Relaxed structures: Pm-3m Ti3InN(110) on Fd-3m LuIr2(110)

3 cells of Ti3InN(110) on 2 of LuIr2(110), with [1-11] along [001]; the film is strained by +2.7% and +2.7% in the plane and −2.8% along its normal. The learned potential PET-MAD placed the film on the substrate, for up to three pairs of terminations. DFT then relaxed up to 6 Å on each side of the interface, with the rest of the substrate held and the rest of the film rigid, and the same atoms of each slab alone.

The interface (12 In, 40 Ir, 20 Lu, 12 N and 36 Ti atoms), relaxed in r2SCAN+rVV10:
120
Lattice="0 7.4306 0 -10.5085 0 0 0 0 35.84" pbc="T T F"
Lu -10.503 1.981 6.542
Lu -5.249 1.981 6.542
Lu -7.879 7.305 6.541
Lu -2.624 7.305 6.541
Ir -9.19 4.644 6.639
Ir -6.56 4.637 6.639
Ir -3.936 4.644 6.639
Ir -1.306 4.637 6.639
Ir -7.879 2.686 7.565
Ir -2.625 2.686 7.565
Ir -5.254 6.6 7.564
Ir 0 6.6 7.564
Ir -9.19 0.925 9.046
Ir -6.563 0.931 9.047
Ir -3.936 0.925 9.046
Ir -1.309 0.931 9.047
Lu -10.507 3.735 9.082
Lu -5.253 3.735 9.082
Lu -7.879 5.549 9.082
Lu -2.625 5.549 9.082
Ir -7.88 2.786 10.286
Ir -2.626 2.786 10.286
Ir -10.506 6.501 10.286
Ir -5.252 6.501 10.286
Lu -7.881 0 11.619
Lu -2.627 0 11.619
Lu -5.254 1.858 11.619
Lu 0 1.858 11.619
Ir -9.195 4.644 11.619
Ir -6.568 4.644 11.619
Ir -3.941 4.644 11.619
Ir -1.314 4.644 11.619
Ir -7.888 2.781 12.91
Ir -2.629 2.765 12.89
Ir -10.502 6.507 12.91
Ir -5.253 6.522 12.89
Ir -9.196 0.929 14.222
Ir -3.941 0.928 14.242
Lu -5.262 3.745 14.22
Lu -0.003 3.739 14.238
Lu -7.88 5.549 14.237
Lu -2.621 5.542 14.219
Ir -6.566 0.919 14.252
Ir -1.317 0.937 14.252
Ir -7.853 2.848 15.529
Ir -2.654 2.864 15.507
Ir -5.23 6.422 15.507
Ir -0.03 6.439 15.53
Lu -7.894 0.047 16.731
Lu -10.499 1.809 16.73
Lu -5.234 1.864 16.738
Lu -2.649 7.42 16.737
Ir -9.196 4.643 16.915
Ir -3.942 4.643 16.959
Ir -1.299 4.624 16.999
Ir -6.585 4.662 17
Ir -7.919 2.656 18.226
Ir -2.551 2.677 18.248
Ir -10.474 6.63 18.227
Ir -5.333 6.609 18.249
Ti -10.476 3.616 19.092
Ti -5.083 3.809 19.14
Ti -2.809 5.476 19.142
Ti -7.919 5.669 19.091
Ti -6.595 0.949 19.446
Ti -1.292 0.906 19.445
Ti -9.198 0.926 20.098
In -3.943 0.926 20.351
N -0.346 2.215 20.701
N -3.945 4.641 20.692
N -7.542 7.069 20.701
Ti -2.269 3.273 20.779
In -7.473 3.422 20.806
In -0.418 5.862 20.806
Ti -5.619 6.01 20.78
Ti -4.86 3.403 22.131
Ti -3.03 5.877 22.133
Ti -6.662 0.918 22.204
Ti -1.228 0.933 22.203
Ti -10.022 3.396 22.162
Ti -8.377 5.888 22.162
Ti -3.947 0.923 23.513
In -9.2 0.926 23.569
N -5.684 2.156 23.576
Ti -7.437 3.405 23.645
In -2.206 3.399 23.595
N -9.199 4.641 23.616
In -5.687 5.881 23.595
Ti -0.453 5.876 23.645
N -2.206 7.125 23.576
Ti -6.58 0.915 25.026
Ti -1.314 0.933 25.029
Ti -10.083 3.392 25.026
Ti -4.817 3.41 25.029
Ti -8.32 5.887 25.029
Ti -3.078 5.869 25.026
Ti -9.206 0.922 26.479
In -3.946 0.925 26.469
N -0.446 2.164 26.475
In -7.449 3.401 26.469
Ti -2.2 3.399 26.479
N -3.949 4.641 26.475
Ti -5.703 5.876 26.479
In -0.444 5.878 26.469
N -7.452 7.118 26.475
Ti -6.614 0.867 28.002
Ti -1.285 0.978 28.004
Ti -10.117 3.343 28.002
Ti -4.788 3.454 28.004
Ti -3.111 5.82 28.002
Ti -8.291 5.931 28.004
N -5.69 2.152 29.151
N -9.193 4.629 29.151
N -2.187 7.106 29.151
In -9.201 0.924 29.322
In -2.195 3.401 29.322
In -5.698 5.878 29.322
Ti -3.952 0.916 29.39
Ti -7.455 3.393 29.39
Ti -0.449 5.87 29.39

The strained slab of Pm-3m Ti3InN(110) alone (12 In, 12 N and 36 Ti atoms), relaxed in r2SCAN+rVV10:
60
Lattice="0 7.4306 0 -10.5085 0 0 0 0 23.04" pbc="T T F"
Ti -6.659 0.806 6.533
Ti -1.233 1.039 6.537
Ti -10.162 3.283 6.534
Ti -4.736 3.515 6.537
Ti -3.156 5.761 6.534
Ti -8.239 5.993 6.537
In -3.945 0.923 7.639
In -7.448 3.4 7.639
In -0.443 5.877 7.639
Ti -9.199 0.924 7.869
N -0.443 2.162 7.943
Ti -2.193 3.401 7.869
N -3.946 4.639 7.942
Ti -5.696 5.878 7.869
N -7.448 7.116 7.943
Ti -6.564 0.941 9.282
Ti -1.326 0.907 9.285
Ti -10.066 3.418 9.282
Ti -4.829 3.385 9.285
Ti -8.331 5.861 9.285
Ti -3.061 5.895 9.282
In -9.2 0.923 10.709
Ti -3.945 0.922 10.687
N -5.697 2.161 10.72
Ti -7.448 3.399 10.687
In -2.195 3.4 10.709
N -9.2 4.638 10.72
In -5.697 5.877 10.709
Ti -0.442 5.876 10.687
N -2.194 7.115 10.72
Ti -6.581 0.912 12.138
Ti -1.315 0.93 12.141
Ti -10.084 3.389 12.138
Ti -4.817 3.407 12.141
Ti -8.32 5.883 12.141
Ti -3.078 5.866 12.138
Ti -9.207 0.919 13.591
In -3.947 0.921 13.58
N -0.447 2.161 13.586
In -7.45 3.398 13.58
Ti -2.201 3.396 13.591
N -3.949 4.638 13.586
Ti -5.704 5.873 13.591
In -0.444 5.875 13.58
N -7.452 7.115 13.586
Ti -6.615 0.863 15.113
Ti -1.286 0.974 15.116
Ti -10.118 3.34 15.113
Ti -4.789 3.451 15.116
Ti -3.112 5.817 15.113
Ti -8.292 5.928 15.116
N -5.691 2.149 16.263
N -9.193 4.626 16.263
N -2.188 7.103 16.263
In -9.201 0.921 16.434
In -2.196 3.398 16.434
In -5.698 5.875 16.434
Ti -3.952 0.913 16.501
Ti -7.455 3.39 16.501
Ti -0.449 5.867 16.501

The interface (12 In, 40 Ir, 20 Lu, 12 N and 36 Ti atoms), relaxed in r2SCAN+rVV10:
120
Lattice="0 7.4306 0 -10.5085 0 0 0 0 38.4" pbc="T T F"
Ir -7.87 2.985 7.25
Ir -2.616 2.985 7.25
Lu -10.504 3.539 8.241
Lu -5.249 3.539 8.241
Lu -7.878 5.595 8.347
Lu -2.624 5.595 8.347
Ir -9.182 0.919 8.52
Ir -6.567 0.921 8.518
Ir -3.928 0.919 8.52
Ir -1.313 0.921 8.518
Ir -10.506 6.402 9.47
Ir -5.251 6.402 9.47
Ir -7.878 2.737 9.775
Ir -2.624 2.737 9.775
Lu -5.255 1.849 10.999
Lu -0.001 1.849 10.999
Ir -9.201 4.647 10.983
Ir -6.56 4.65 10.976
Ir -3.947 4.647 10.983
Ir -1.306 4.65 10.976
Lu -7.883 7.39 10.996
Lu -2.629 7.39 10.996
Ir -5.254 6.504 12.247
Ir 0 6.504 12.247
Ir -7.88 2.814 12.329
Ir -2.625 2.814 12.329
Ir -9.195 0.929 13.598
Ir -6.568 0.929 13.598
Ir -3.941 0.929 13.598
Ir -1.314 0.929 13.598
Lu -5.254 3.715 13.598
Lu 0 3.715 13.598
Lu -7.881 5.573 13.598
Lu -2.627 5.573 13.598
Ir -7.851 2.778 14.932
Ir -5.244 6.519 14.934
Ir -0.015 6.481 14.897
Ir -2.608 2.734 14.96
Lu -10.486 1.811 16.122
Lu -5.228 1.798 16.132
Lu -7.857 0.027 16.18
Lu -2.615 0.022 16.191
Ir -6.54 4.647 16.221
Ir -1.294 4.607 16.216
Ir -9.142 4.686 16.233
Ir -3.899 4.664 16.212
Ir -7.862 2.694 17.504
Ir -2.685 2.662 17.552
Ir -10.465 6.62 17.557
Ir -5.179 6.572 17.639
Lu -10.462 3.737 18.503
Lu -5.191 3.661 18.512
Lu -2.483 5.64 18.672
Lu -7.751 5.667 18.702
Ir -1.289 0.99 18.937
Ir -9.239 0.986 18.961
Ir -6.518 0.988 18.968
Ir -3.966 0.872 19.23
Ir -8.05 3.177 20.171
Ir -2.742 3.233 20.216
Ti -7.871 0.418 21.019
Ti -0.198 2.268 20.963
Ti -4.229 5.251 20.976
Ti -2.515 0.232 21.109
Ti -5.716 2.31 21.151
Ti -9.567 4.975 21.222
Ti -1.684 4.743 22.232
In -6.85 5.031 22.213
N -10.392 3.632 22.542
N -3.284 6.179 22.468
In -10.396 7.346 22.536
N -6.796 1.236 22.555
Ti -5.055 7.409 22.57
In -3.344 2.412 22.706
Ti -8.456 2.642 22.658
Ti -4.316 4.895 23.877
Ti -7.785 7.397 23.944
Ti -0.713 2.315 23.963
Ti -9.579 4.932 24.005
Ti -2.431 7.275 24.01
Ti -5.954 2.393 24.051
Ti -6.913 4.842 25.33
N -1.618 1.144 25.434
In -8.626 2.402 25.438
N -5.111 3.675 25.424
In -1.643 4.839 25.362
N -8.614 6.128 25.408
In -5.125 7.329 25.409
Ti -3.388 2.373 25.481
Ti -10.369 7.348 25.471
Ti -6.005 2.385 26.849
Ti -9.508 4.862 26.849
Ti -2.502 7.339 26.849
Ti -0.739 2.403 26.853
Ti -4.242 4.88 26.853
Ti -7.745 7.356 26.853
N -6.877 1.157 28.298
Ti -8.631 2.392 28.303
In -3.371 2.394 28.292
N -10.38 3.634 28.298
In -6.874 4.871 28.292
Ti -1.625 4.869 28.303
N -3.374 6.111 28.298
In -10.377 7.348 28.292
Ti -5.128 7.346 28.303
Ti -6.039 2.336 29.825
Ti -0.711 2.447 29.828
Ti -9.542 4.813 29.825
Ti -4.213 4.924 29.828
Ti -2.536 7.29 29.825
Ti -7.716 7.401 29.828
N -1.612 1.145 30.975
N -5.115 3.622 30.975
N -8.618 6.099 30.975
In -8.626 2.394 31.145
In -1.62 4.871 31.145
In -5.123 7.348 31.145
Ti -3.377 2.386 31.213
Ti -6.88 4.863 31.213
Ti -10.382 7.34 31.213
